Relaxed structures from a DFT study of an adlayer of Cp on Si-terminated C54-TiSi2(111)

They can include metastable forms and reference structures, such as a clean host or a free molecule. Learned potentials proposed many of the starting structures, and made any amorphous part.

A slab (C25H25Si64Ti32), relaxed in rev-vdW-DF2 with the first 40 atoms held:
146
Lattice="13.9682 0 0 -5.9337 13.0041 0 0 0 25" pbc="T T F"
Si 10.981 0.555 6
Si 1.509 2.181 6
Si 6.006 3.806 6
Si 10.502 5.432 6
Si 1.03 7.057 6
Si 5.526 8.683 6
Si -3.946 10.308 6
Si 0.551 11.934 6
Si 8.08 1.548 6.934
Si -1.392 3.174 6.934
Si 3.104 4.799 6.934
Si 7.601 6.425 6.934
Si -1.871 8.05 6.934
Si 2.625 9.676 6.934
Si 7.122 11.301 6.934
Si -2.35 12.927 6.934
Ti 13.449 0.798 7.256
Ti 3.977 2.423 7.256
Ti 8.473 4.049 7.256
Ti -0.999 5.674 7.256
Ti 3.498 7.3 7.256
Ti 7.994 8.925 7.256
Ti -1.478 10.551 7.256
Ti 3.019 12.176 7.256
Ti 6.051 0.165 8.19
Ti 10.548 1.791 8.19
Ti 1.076 3.416 8.19
Ti 5.572 5.042 8.19
Ti 10.068 6.667 8.19
Ti 0.597 8.293 8.19
Ti 5.093 9.918 8.19
Ti -4.379 11.544 8.19
Si 1.948 1.04 8.512
Si 6.445 2.666 8.512
Si 10.941 4.291 8.512
Si 1.469 5.917 8.512
Si 5.965 7.542 8.512
Si -3.506 9.168 8.512
Si 0.99 10.793 8.512
Si 5.486 12.419 8.512
Si 8.504 0.447 9.443
Si 8.008 5.324 9.449
Si 12.994 2.08 9.466
Si 3.538 3.708 9.455
Si -1.469 6.972 9.45
Si 3.039 8.571 9.456
Si 7.543 10.207 9.455
Si -1.941 11.838 9.451
Si 4.343 1.292 9.725
Si 8.84 2.915 9.731
Si -0.634 4.537 9.726
Si 8.362 7.783 9.715
Si -1.109 9.432 9.749
Si 3.376 11.032 9.709
Si 7.872 12.682 9.741
Si 3.87 6.175 9.761
Si 1.443 2.278 10.547
Si 5.446 8.783 10.542
Si 0.477 12.034 10.547
Si 10.915 0.69 10.573
Si 5.945 3.93 10.591
Si 10.398 5.548 10.567
Si 0.982 7.169 10.585
Si -3.978 10.413 10.573
Ti 6.829 1.523 11.142
Ti 6.353 6.415 11.119
Ti 1.366 9.652 11.109
Ti -3.603 12.894 11.143
Ti 11.317 3.171 11.177
Ti 1.879 4.779 11.175
Ti -3.109 8.021 11.2
Ti 5.867 11.293 11.15
Ti 3.936 2.52 11.899
Ti 8.359 4.118 11.912
Ti -1.14 5.756 11.865
Ti 7.943 8.995 11.876
Ti 2.946 12.272 11.855
Ti 13.355 0.852 11.999
Ti 3.405 7.353 12.017
Ti -1.544 10.608 12
Si 4.747 0.164 12.196
Si 9.311 1.757 12.248
Si -0.262 3.431 12.232
Si 8.794 6.615 12.248
Si -0.594 8.218 12.237
Si 3.755 9.931 12.219
Si 8.36 11.486 12.192
Si 4.419 4.981 12.28
Si 1.638 2.112 12.899
Si 5.676 8.638 12.889
Si 0.715 11.836 12.902
Si 11.028 0.177 13.012
Si 1.069 6.57 13.032
Si -3.879 9.953 13.026
Si 6.143 3.373 13.129
Si 10.592 5.183 13.08
H -1.777 11.695 14.516
H 2.572 8.654 14.56
H 12.942 1.88 14.675
C 2.604 7.582 14.748
C -2.052 10.669 14.749
C 12.756 0.812 14.764
H -5.123 12.934 14.839
C 7.768 12.797 14.911
C 11.425 0.225 15
C 1.416 6.742 15.018
C 3.736 6.808 15.007
H 4.768 7.148 14.954
H -0.108 9.648 14.984
C -3.43 10.22 15.003
C 6.018 2.919 15.083
C 10.661 5.241 15.075
C -1.194 9.619 15.062
H 3.743 2.762 15.242
H 10.469 6.32 15.175
H 8.085 2.001 15.305
C 4.711 2.279 15.349
C 7.085 11.59 15.281
H 10.609 0.819 15.422
C 7.009 1.868 15.389
H -1.048 5.195 15.359
H 0.506 7.183 15.434
H 7.547 10.616 15.428
H -4.192 10.919 15.357
C 5.732 11.848 15.365
H 6.192 3.908 15.539
H 8.58 4.455 15.528
C 1.94 5.482 15.52
C 3.315 5.527 15.489
C -2.014 4.752 15.597
C -1.974 8.527 15.562
C -3.306 8.89 15.563
H 4.952 11.123 15.592
C 6.346 0.721 15.74
C 4.925 0.978 15.72
C 9.654 4.345 15.673
H 1.328 4.633 15.82
H 3.987 4.727 15.783
H -1.585 7.561 15.882
H 9.82 8.28 15.887
H 4.148 0.257 15.971
H 0.876 12.774 15.998
C 10.298 3.396 16.419
C 11.724 3.648 16.371
H 12.48 3.048 16.877
H 9.823 2.593 16.982

A slab (C25H25Si64Ti32), relaxed in rev-vdW-DF2 with the first 40 atoms held:
146
Lattice="13.9682 0 0 -5.9337 13.0041 0 0 0 25" pbc="T T F"
Si 10.981 0.555 6
Si 1.509 2.181 6
Si 6.006 3.806 6
Si 10.502 5.432 6
Si 1.03 7.057 6
Si 5.526 8.683 6
Si -3.946 10.308 6
Si 0.551 11.934 6
Si 8.08 1.548 6.934
Si -1.392 3.174 6.934
Si 3.104 4.799 6.934
Si 7.601 6.425 6.934
Si -1.871 8.05 6.934
Si 2.625 9.676 6.934
Si 7.122 11.301 6.934
Si -2.35 12.927 6.934
Ti 13.449 0.798 7.256
Ti 3.977 2.423 7.256
Ti 8.473 4.049 7.256
Ti -0.999 5.674 7.256
Ti 3.498 7.3 7.256
Ti 7.994 8.925 7.256
Ti -1.478 10.551 7.256
Ti 3.019 12.176 7.256
Ti 6.051 0.165 8.19
Ti 10.548 1.791 8.19
Ti 1.076 3.416 8.19
Ti 5.572 5.042 8.19
Ti 10.068 6.667 8.19
Ti 0.597 8.293 8.19
Ti 5.093 9.918 8.19
Ti -4.379 11.544 8.19
Si 1.948 1.04 8.512
Si 6.445 2.666 8.512
Si 10.941 4.291 8.512
Si 1.469 5.917 8.512
Si 5.965 7.542 8.512
Si -3.506 9.168 8.512
Si 0.99 10.793 8.512
Si 5.486 12.419 8.512
Si 8.505 0.446 9.445
Si 7.534 10.22 9.45
Si -1.945 11.843 9.449
Si 12.992 2.083 9.464
Si 3.539 3.707 9.455
Si 8.011 5.331 9.456
Si -1.45 6.969 9.466
Si 3.057 8.579 9.453
Si 4.345 1.295 9.724
Si 8.836 2.914 9.733
Si -0.633 4.54 9.732
Si 8.364 7.789 9.72
Si 3.381 11.034 9.705
Si 7.882 12.685 9.743
Si 3.882 6.175 9.762
Si -1.114 9.442 9.756
Si 1.441 2.277 10.541
Si 1.001 7.162 10.541
Si 0.473 12.025 10.542
Si 10.917 0.682 10.567
Si 5.947 3.941 10.595
Si 10.411 5.548 10.569
Si 5.464 8.809 10.563
Si -3.99 10.421 10.575
Ti 6.831 1.517 11.134
Ti 1.382 9.647 11.138
Ti -3.607 12.901 11.137
Ti 11.313 3.164 11.176
Ti 1.871 4.759 11.15
Ti 6.356 6.434 11.159
Ti -3.133 8.026 11.189
Ti 5.876 11.295 11.166
Ti 3.929 2.523 11.896
Ti 8.368 4.119 11.925
Ti -1.123 5.768 11.888
Ti 7.884 8.994 11.878
Ti 2.96 12.247 11.862
Ti 13.364 0.862 11.99
Ti 3.451 7.356 12.015
Ti -1.57 10.644 12.007
Si 4.745 0.183 12.2
Si 9.295 1.753 12.24
Si -0.26 3.436 12.23
Si 8.802 6.619 12.247
Si -0.72 8.292 12.214
Si 3.858 9.886 12.192
Si 8.362 11.486 12.21
Si 4.431 4.972 12.293
Si 1.64 2.099 12.888
Si 1.074 6.815 12.88
Si 0.714 11.857 12.893
Si 11.033 0.22 13.01
Si -3.9 9.941 13.023
Si 6.147 3.335 13.121
Si 10.611 5.18 13.078
Si 5.681 8.449 13.076
H -1.929 11.764 14.539
H 2.955 8.376 14.641
H 13.016 1.932 14.667
C -2.124 10.708 14.715
C 12.787 0.874 14.78
H -0.103 9.806 14.844
C 3.805 7.75 14.912
C -1.182 9.7 14.941
H -5.132 12.912 14.893
C 11.431 0.349 15.001
C 5.195 8.231 15.04
C -3.454 10.153 15.016
C 7.753 12.827 14.963
H 7.844 1.371 15.139
C 6.099 2.823 15.068
C 10.568 5.216 15.069
H 10.593 6.31 15.176
C 6.776 1.531 15.273
H 8.338 4.865 15.29
H 2.882 5.795 15.34
C 3.764 6.436 15.341
H 10.63 0.985 15.385
C 4.682 2.556 15.384
H 3.887 3.299 15.355
C -1.863 8.54 15.435
H 5.38 9.253 15.394
H -4.256 10.783 15.411
C 7.016 11.658 15.351
C 5.674 11.976 15.41
H 6.577 3.695 15.532
C 9.345 4.54 15.547
C -3.213 8.818 15.519
H 7.445 10.673 15.532
C 5.841 0.593 15.625
H -1.237 4.731 15.579
C 4.541 1.223 15.677
C 11.678 4.48 15.7
C 5.922 7.13 15.658
H -1.383 7.595 15.683
H 4.851 11.306 15.656
C 5.066 6.065 15.816
H 0.104 12.548 15.844
H 3.604 0.72 15.917
H 6.98 7.156 15.921
H 9.969 8.148 15.864
H 5.317 5.101 16.248
C 9.711 3.48 16.332
C 11.155 3.449 16.433
H 9.033 2.776 16.816
H 11.725 2.716 17.003

A slab (C30H30Si64Ti32), relaxed in rev-vdW-DF2 with the first 40 atoms held:
156
Lattice="13.9682 0 0 -5.9337 13.0041 0 0 0 25" pbc="T T F"
Si 10.981 0.555 6
Si 1.509 2.181 6
Si 6.006 3.806 6
Si 10.502 5.432 6
Si 1.03 7.057 6
Si 5.526 8.683 6
Si -3.946 10.308 6
Si 0.551 11.934 6
Si 8.08 1.548 6.934
Si -1.392 3.174 6.934
Si 3.104 4.799 6.934
Si 7.601 6.425 6.934
Si -1.871 8.05 6.934
Si 2.625 9.676 6.934
Si 7.122 11.301 6.934
Si -2.35 12.927 6.934
Ti 13.449 0.798 7.256
Ti 3.977 2.423 7.256
Ti 8.473 4.049 7.256
Ti -0.999 5.674 7.256
Ti 3.498 7.3 7.256
Ti 7.994 8.925 7.256
Ti -1.478 10.551 7.256
Ti 3.019 12.176 7.256
Ti 6.051 0.165 8.19
Ti 10.548 1.791 8.19
Ti 1.076 3.416 8.19
Ti 5.572 5.042 8.19
Ti 10.068 6.667 8.19
Ti 0.597 8.293 8.19
Ti 5.093 9.918 8.19
Ti -4.379 11.544 8.19
Si 1.948 1.04 8.512
Si 6.445 2.666 8.512
Si 10.941 4.291 8.512
Si 1.469 5.917 8.512
Si 5.965 7.542 8.512
Si -3.506 9.168 8.512
Si 0.99 10.793 8.512
Si 5.486 12.419 8.512
Si 12.962 2.103 9.45
Si 3.521 3.706 9.446
Si -1.928 11.829 9.447
Si 8.485 0.457 9.45
Si 8.008 5.34 9.452
Si -1.451 6.962 9.456
Si 3.057 8.572 9.452
Si 7.538 10.218 9.466
Si 4.34 1.274 9.717
Si 8.836 2.932 9.738
Si 3.868 6.165 9.711
Si 8.366 7.794 9.727
Si -1.11 9.431 9.729
Si 3.38 11.033 9.716
Si -0.626 4.558 9.764
Si 7.87 12.69 9.765
Si 1.452 2.306 10.543
Si 5.932 3.941 10.54
Si 0.974 7.164 10.536
Si 10.921 0.669 10.559
Si 10.461 5.544 10.576
Si 5.455 8.795 10.579
Si -3.994 10.407 10.557
Si 0.464 12.047 10.585
Ti 6.808 1.538 11.125
Ti 1.86 4.78 11.137
Ti -3.123 8.014 11.127
Ti 1.379 9.661 11.149
Ti -3.604 12.904 11.142
Ti 11.324 3.152 11.209
Ti 6.352 6.412 11.171
Ti 5.853 11.278 11.172
Ti 3.919 2.49 11.89
Ti 3.479 7.377 11.876
Ti 7.889 8.978 11.909
Ti -1.567 10.653 11.92
Ti 2.881 12.213 11.878
Ti 13.382 0.87 12.048
Ti 8.391 4.08 12.009
Ti -1.072 5.778 12.003
Si 4.836 0.108 12.242
Si 9.278 1.699 12.178
Si -0.169 3.422 12.231
Si 4.328 5.014 12.218
Si 8.843 6.617 12.222
Si -0.697 8.327 12.176
Si 3.854 9.859 12.245
Si 8.26 11.501 12.201
Si 1.645 1.931 12.908
Si 1.204 7.022 12.88
Si -3.871 10.078 12.919
Si 11.004 0.201 12.992
Si 6.064 3.46 12.958
Si 10.611 5.104 13.041
Si 5.646 8.39 13.118
Si 0.674 11.586 13.121
H 4.011 2.456 13.94
C 2.949 2.348 14.345
H -1.722 7.135 14.341
H 13.099 1.815 14.61
H 7.973 4.99 14.644
C 12.81 0.775 14.746
H 9.672 2.888 14.71
C 7.723 3.932 14.708
C -1.771 6.096 14.656
C 8.596 2.842 14.825
H 2.509 4.536 14.755
H 0.355 5.505 14.894
H -5.167 12.703 14.91
H 3.121 0.181 15.009
C 11.43 0.332 14.996
C 6.362 3.43 14.975
C -0.7 5.28 15.033
C 7.717 12.687 14.973
C 2.526 3.517 15.143
C 10.947 5.42 15.068
C 5.554 8.296 15.107
C 0.496 11.212 15.1
C 7.848 1.689 15.211
H -1.773 11.358 15.216
H 8.266 0.693 15.344
C 2.855 1.2 15.281
C 6.515 2.039 15.333
H 3.415 7.548 15.312
H 5.384 9.369 15.291
C -0.884 10.74 15.312
H 10.671 1.018 15.381
H 5.57 4.068 15.375
H 10.069 5.995 15.38
C 1.339 10.049 15.421
H 2.428 10.045 15.382
C 6.926 11.58 15.411
C 5.601 11.971 15.463
H 0.774 12.184 15.53
H 5.688 1.382 15.602
C 4.466 7.404 15.561
H 7.776 8.154 15.603
C -0.848 9.409 15.648
H 7.317 10.593 15.647
C -1.213 4.149 15.736
C 6.778 7.731 15.717
C 0.528 8.983 15.717
C 11.38 4.244 15.797
H -1.716 8.781 15.845
H 4.748 11.362 15.76
H 0.859 7.975 15.97
H -0.604 3.357 16.168
H 10.719 3.563 16.327
C 5.007 6.399 16.312
C 2.185 3.087 16.396
C 6.44 6.603 16.41
C 2.381 1.657 16.481
H 4.456 5.58 16.776
H 7.126 5.952 16.953
H 1.813 3.715 17.206
H 2.171 1.046 17.358

A slab (C30H30Si64Ti32), relaxed in rev-vdW-DF2 with the first 40 atoms held:
156
Lattice="13.9682 0 0 -5.9337 13.0041 0 0 0 25" pbc="T T F"
Si 10.981 0.555 6
Si 1.509 2.181 6
Si 6.006 3.806 6
Si 10.502 5.432 6
Si 1.03 7.057 6
Si 5.526 8.683 6
Si -3.946 10.308 6
Si 0.551 11.934 6
Si 8.08 1.548 6.934
Si -1.392 3.174 6.934
Si 3.104 4.799 6.934
Si 7.601 6.425 6.934
Si -1.871 8.05 6.934
Si 2.625 9.676 6.934
Si 7.122 11.301 6.934
Si -2.35 12.927 6.934
Ti 13.449 0.798 7.256
Ti 3.977 2.423 7.256
Ti 8.473 4.049 7.256
Ti -0.999 5.674 7.256
Ti 3.498 7.3 7.256
Ti 7.994 8.925 7.256
Ti -1.478 10.551 7.256
Ti 3.019 12.176 7.256
Ti 6.051 0.165 8.19
Ti 10.548 1.791 8.19
Ti 1.076 3.416 8.19
Ti 5.572 5.042 8.19
Ti 10.068 6.667 8.19
Ti 0.597 8.293 8.19
Ti 5.093 9.918 8.19
Ti -4.379 11.544 8.19
Si 1.948 1.04 8.512
Si 6.445 2.666 8.512
Si 10.941 4.291 8.512
Si 1.469 5.917 8.512
Si 5.965 7.542 8.512
Si -3.506 9.168 8.512
Si 0.99 10.793 8.512
Si 5.486 12.419 8.512
Si 3.521 3.702 9.449
Si 3.05 8.575 9.446
Si 8.487 0.459 9.458
Si 12.966 2.096 9.454
Si 8.004 5.347 9.459
Si -1.462 6.962 9.455
Si 7.538 10.212 9.462
Si -1.914 11.822 9.451
Si 4.34 1.28 9.727
Si 8.842 2.922 9.745
Si 3.858 6.163 9.704
Si -1.109 9.419 9.726
Si 3.382 11.04 9.724
Si 7.873 12.67 9.725
Si -0.632 4.556 9.754
Si 8.364 7.806 9.756
Si 5.926 3.923 10.547
Si 0.954 7.162 10.543
Si -4.007 10.397 10.547
Si 10.884 0.675 10.57
Si 1.447 2.301 10.55
Si 10.452 5.542 10.566
Si 5.475 8.802 10.578
Si 0.485 12.061 10.585
Ti 1.844 4.782 11.117
Ti -3.131 8.014 11.147
Ti 1.372 9.659 11.143
Ti -3.599 12.898 11.115
Ti 6.822 1.548 11.163
Ti 11.328 3.153 11.217
Ti 6.347 6.401 11.2
Ti 5.859 11.296 11.168
Ti 13.364 0.895 11.884
Ti 3.913 2.477 11.927
Ti 3.445 7.38 11.865
Ti -1.523 10.656 11.895
Ti 2.93 12.24 11.899
Ti 8.39 4.09 11.969
Ti -1.057 5.771 11.993
Ti 7.907 8.996 11.998
Si 4.855 0.106 12.247
Si 9.291 1.713 12.246
Si -0.179 3.402 12.242
Si 4.264 5.011 12.196
Si 8.827 6.614 12.232
Si -0.71 8.32 12.201
Si 3.837 9.881 12.226
Si 8.264 11.557 12.195
Si 1.583 1.867 12.906
Si 1.202 7.007 12.894
Si -3.807 10.225 12.898
Si 6.052 3.573 13.001
Si 10.606 5.139 13.019
Si 5.571 8.346 13.027
Si 11.098 0.277 13.064
Si 0.689 11.56 13.11
H 3.965 2.248 13.998
C 2.886 2.217 14.353
H 8.548 4.366 14.536
H -1.519 7.042 14.516
H 7.532 10.212 14.499
C -1.673 5.984 14.713
C 7.32 9.172 14.734
H 2.792 0.001 14.882
C 7.843 3.621 14.914
H 2.58 4.404 14.855
H 0.379 5.16 14.86
C 11.31 0.393 15.043
C 6.386 3.821 15.001
C -0.694 5.02 14.961
C 10.985 5.383 15.024
H 9.313 8.263 15.024
C 5.965 8.66 14.996
H 11.122 1.476 15.126
H 5.963 4.82 15.137
C 8.229 8.18 15.095
C 0.676 11.198 15.096
C 2.599 1.026 15.196
C 2.479 3.368 15.177
H 2.471 9.805 15.172
H 13.58 0.446 15.262
H 5.161 9.338 15.296
C 1.399 9.934 15.313
H 10.161 5.993 15.404
C -0.725 10.895 15.434
H -1.53 11.626 15.425
H 9.108 1.907 15.501
C 8.135 2.389 15.472
C -1.327 3.845 15.482
H 1.115 12.126 15.483
C 6.706 12.976 15.54
C 11.284 4.073 15.566
C 7.504 7.072 15.639
C 6.153 7.364 15.611
H 3.34 12.543 15.61
C 0.492 8.967 15.664
C -0.824 9.559 15.732
C 4.421 12.503 15.732
C 5.883 2.685 15.75
H -0.809 2.928 15.755
H 0.719 7.92 15.866
C 6.935 1.826 16.003
H 10.533 3.392 15.957
H 7.942 6.147 16.009
H 5.34 6.727 15.957
H -1.743 9.029 15.984
H 4.852 2.555 16.072
C 2.03 1.457 16.367
C 1.965 2.899 16.357
C 6.54 11.921 16.393
C 5.125 11.626 16.509
H 6.866 0.889 16.553
H 7.333 11.38 16.908
H 4.698 10.84 17.132
H 1.67 0.819 17.172
H 1.55 3.51 17.159

A slab (C30H30Si64Ti32), relaxed in rev-vdW-DF2 with the first 40 atoms held:
156
Lattice="13.9682 0 0 -5.9337 13.0041 0 0 0 25" pbc="T T F"
Si 10.981 0.555 6
Si 1.509 2.181 6
Si 6.006 3.806 6
Si 10.502 5.432 6
Si 1.03 7.057 6
Si 5.526 8.683 6
Si -3.946 10.308 6
Si 0.551 11.934 6
Si 8.08 1.548 6.934
Si -1.392 3.174 6.934
Si 3.104 4.799 6.934
Si 7.601 6.425 6.934
Si -1.871 8.05 6.934
Si 2.625 9.676 6.934
Si 7.122 11.301 6.934
Si -2.35 12.927 6.934
Ti 13.449 0.798 7.256
Ti 3.977 2.423 7.256
Ti 8.473 4.049 7.256
Ti -0.999 5.674 7.256
Ti 3.498 7.3 7.256
Ti 7.994 8.925 7.256
Ti -1.478 10.551 7.256
Ti 3.019 12.176 7.256
Ti 6.051 0.165 8.19
Ti 10.548 1.791 8.19
Ti 1.076 3.416 8.19
Ti 5.572 5.042 8.19
Ti 10.068 6.667 8.19
Ti 0.597 8.293 8.19
Ti 5.093 9.918 8.19
Ti -4.379 11.544 8.19
Si 1.948 1.04 8.512
Si 6.445 2.666 8.512
Si 10.941 4.291 8.512
Si 1.469 5.917 8.512
Si 5.965 7.542 8.512
Si -3.506 9.168 8.512
Si 0.99 10.793 8.512
Si 5.486 12.419 8.512
Si 12.963 2.101 9.45
Si 3.521 3.706 9.446
Si -1.928 11.827 9.447
Si 8.485 0.458 9.45
Si 8.009 5.339 9.453
Si -1.451 6.961 9.456
Si 3.058 8.571 9.452
Si 7.538 10.217 9.466
Si 4.34 1.274 9.716
Si 8.837 2.931 9.739
Si 3.869 6.164 9.711
Si 8.367 7.793 9.728
Si -1.11 9.428 9.728
Si 3.38 11.033 9.716
Si -0.625 4.557 9.764
Si 7.87 12.688 9.766
Si 1.453 2.307 10.544
Si 5.932 3.941 10.541
Si 0.97 7.164 10.535
Si 10.92 0.668 10.56
Si 10.463 5.546 10.579
Si 5.457 8.795 10.578
Si -3.997 10.406 10.558
Si 0.463 12.046 10.585
Ti 6.809 1.537 11.128
Ti 1.86 4.781 11.139
Ti -3.121 8.016 11.126
Ti 1.378 9.661 11.147
Ti -3.604 12.902 11.139
Ti 11.325 3.152 11.207
Ti 6.354 6.412 11.173
Ti 5.854 11.277 11.174
Ti 3.917 2.489 11.89
Ti 3.483 7.376 11.876
Ti 7.894 8.977 11.908
Ti -1.568 10.654 11.91
Ti 2.877 12.212 11.879
Ti 8.39 4.08 12.009
Ti -1.071 5.781 12.003
Ti 13.38 0.869 12.05
Si 4.835 0.106 12.24
Si 9.28 1.697 12.18
Si -0.167 3.422 12.23
Si 4.327 5.013 12.22
Si 8.851 6.615 12.227
Si -0.7 8.33 12.188
Si 3.854 9.859 12.242
Si 8.261 11.5 12.205
Si 1.645 1.924 12.909
Si 1.206 7.032 12.876
Si -3.864 10.085 12.922
Si 11.003 0.196 12.993
Si 6.062 3.458 12.959
Si 10.614 5.085 13.044
Si 5.649 8.394 13.114
Si 0.667 11.585 13.125
H 4.014 2.457 13.931
C 2.957 2.316 14.342
H -1.79 7.155 14.367
H 13.075 1.827 14.603
H 7.962 5.002 14.639
C 12.798 0.784 14.743
H 9.664 2.901 14.72
C 7.714 3.944 14.71
C -1.795 6.111 14.668
C 8.589 2.857 14.837
H 2.481 4.486 14.808
H 0.353 5.61 14.903
H -5.167 12.734 14.91
H 3.184 0.138 14.956
C 11.423 0.328 14.998
C 6.353 3.442 14.977
C -0.691 5.333 15.028
C 7.717 12.706 14.972
C 10.953 5.374 15.067
C 5.564 8.308 15.104
C 0.517 11.223 15.101
C 7.84 1.705 15.227
C 2.528 3.461 15.174
C 2.905 1.147 15.257
C 6.507 2.054 15.343
H 3.414 7.59 15.296
H 5.409 9.383 15.285
H -1.754 11.245 15.28
H 8.26 0.71 15.368
H 10.657 1.007 15.382
H 5.56 4.082 15.37
H 10.058 5.909 15.404
C 1.434 10.116 15.427
H 2.52 10.171 15.352
C -0.828 10.681 15.368
C 6.938 11.593 15.417
C 5.61 11.971 15.471
H 0.748 12.213 15.517
H 5.68 1.398 15.614
C 4.461 7.432 15.552
H 7.78 8.136 15.611
C -1.155 4.165 15.706
C 6.776 7.725 15.718
C -0.708 9.366 15.741
H 7.34 10.611 15.658
C 11.437 4.2 15.768
C 0.692 9.017 15.775
H 4.765 11.355 15.777
H 1.086 8.037 16.046
H -1.53 8.695 15.987
H -0.51 3.39 16.116
H 10.808 3.476 16.28
C 4.984 6.418 16.305
C 2.226 2.997 16.426
C 6.419 6.602 16.41
C 2.453 1.57 16.476
H 4.42 5.605 16.764
H 7.093 5.943 16.957
H 2.277 0.937 17.345
H 1.862 3.6 17.258

A slab (C30H30Si64Ti32), relaxed in rev-vdW-DF2 with the first 40 atoms held:
156
Lattice="13.9682 0 0 -5.9337 13.0041 0 0 0 25" pbc="T T F"
Si 10.981 0.555 6
Si 1.509 2.181 6
Si 6.006 3.806 6
Si 10.502 5.432 6
Si 1.03 7.057 6
Si 5.526 8.683 6
Si -3.946 10.308 6
Si 0.551 11.934 6
Si 8.08 1.548 6.934
Si -1.392 3.174 6.934
Si 3.104 4.799 6.934
Si 7.601 6.425 6.934
Si -1.871 8.05 6.934
Si 2.625 9.676 6.934
Si 7.122 11.301 6.934
Si -2.35 12.927 6.934
Ti 13.449 0.798 7.256
Ti 3.977 2.423 7.256
Ti 8.473 4.049 7.256
Ti -0.999 5.674 7.256
Ti 3.498 7.3 7.256
Ti 7.994 8.925 7.256
Ti -1.478 10.551 7.256
Ti 3.019 12.176 7.256
Ti 6.051 0.165 8.19
Ti 10.548 1.791 8.19
Ti 1.076 3.416 8.19
Ti 5.572 5.042 8.19
Ti 10.068 6.667 8.19
Ti 0.597 8.293 8.19
Ti 5.093 9.918 8.19
Ti -4.379 11.544 8.19
Si 1.948 1.04 8.512
Si 6.445 2.666 8.512
Si 10.941 4.291 8.512
Si 1.469 5.917 8.512
Si 5.965 7.542 8.512
Si -3.506 9.168 8.512
Si 0.99 10.793 8.512
Si 5.486 12.419 8.512
Si 12.962 2.102 9.45
Si 3.521 3.706 9.446
Si -1.928 11.829 9.448
Si 8.485 0.457 9.45
Si 8.008 5.339 9.452
Si -1.451 6.962 9.456
Si 3.057 8.571 9.451
Si 7.538 10.217 9.466
Si 4.34 1.274 9.716
Si 8.836 2.932 9.738
Si 3.868 6.165 9.711
Si 8.366 7.794 9.728
Si -1.111 9.431 9.729
Si 3.38 11.033 9.716
Si -0.626 4.558 9.763
Si 7.87 12.689 9.764
Si 1.452 2.306 10.543
Si 5.931 3.941 10.54
Si 0.976 7.164 10.536
Si 10.92 0.669 10.558
Si 10.46 5.543 10.576
Si 5.455 8.795 10.579
Si -3.993 10.406 10.557
Si 0.464 12.047 10.585
Ti 6.807 1.538 11.125
Ti 1.859 4.779 11.137
Ti -3.123 8.013 11.128
Ti 1.379 9.661 11.148
Ti -3.604 12.903 11.141
Ti 11.324 3.152 11.209
Ti 6.351 6.412 11.172
Ti 5.852 11.278 11.171
Ti 3.919 2.489 11.89
Ti 3.479 7.376 11.876
Ti 7.886 8.976 11.909
Ti -1.567 10.652 11.923
Ti 2.881 12.213 11.878
Ti 13.382 0.869 12.047
Ti 8.391 4.08 12.009
Ti -1.072 5.776 12.002
Si 4.837 0.107 12.241
Si 9.278 1.698 12.178
Si -0.169 3.419 12.231
Si 4.328 5.013 12.219
Si 8.842 6.616 12.222
Si -0.697 8.325 12.173
Si 3.854 9.859 12.244
Si 8.26 11.499 12.199
Si 1.645 1.928 12.907
Si 1.203 7.017 12.879
Si -3.874 10.075 12.918
Si 11.005 0.203 12.991
Si 6.064 3.46 12.959
Si 10.611 5.106 13.042
Si 5.645 8.39 13.12
Si 0.674 11.586 13.12
H 4.012 2.448 13.941
C 2.95 2.342 14.344
H -1.67 7.112 14.331
H 13.118 1.799 14.614
C 12.82 0.761 14.749
H 9.672 2.876 14.712
C 7.726 3.926 14.712
H 7.979 4.983 14.651
C -1.745 6.075 14.653
C 8.596 2.833 14.827
H 2.515 4.529 14.758
H 0.366 5.439 14.899
H -5.168 12.672 14.912
H 3.115 0.172 15.004
C 11.435 0.33 14.995
C 6.364 3.427 14.976
C -0.694 5.24 15.04
C 7.716 12.665 14.976
C 2.526 3.51 15.143
C 10.957 5.431 15.065
C 5.531 8.291 15.108
C 0.481 11.206 15.096
C 7.843 1.681 15.209
H -1.789 11.359 15.188
H 8.259 0.683 15.34
C 2.849 1.192 15.278
C 6.512 2.035 15.33
H 3.377 7.576 15.279
H 5.375 9.365 15.294
C -0.902 10.737 15.289
H 10.682 1.023 15.381
H 5.573 4.067 15.377
H 10.092 6.03 15.371
C 1.317 10.04 15.422
H 2.406 10.035 15.397
C 6.915 11.565 15.41
C 4.422 7.414 15.541
C 5.593 11.968 15.461
H 0.757 12.176 15.533
H 5.683 1.38 15.597
H 7.743 8.111 15.634
C -0.874 9.405 15.619
H 7.297 10.574 15.646
C 6.736 7.702 15.731
C 0.5 8.974 15.703
C -1.234 4.126 15.75
C 11.361 4.253 15.806
H -1.746 8.778 15.802
H 4.735 11.366 15.755
H 0.825 7.965 15.955
H -0.645 3.324 16.191
H 10.683 3.592 16.34
C 4.937 6.394 16.292
C 2.177 3.077 16.394
C 6.371 6.575 16.411
C 2.37 1.646 16.476
H 4.367 5.58 16.74
H 7.039 5.91 16.959
H 1.803 3.704 17.203
H 2.154 1.033 17.35
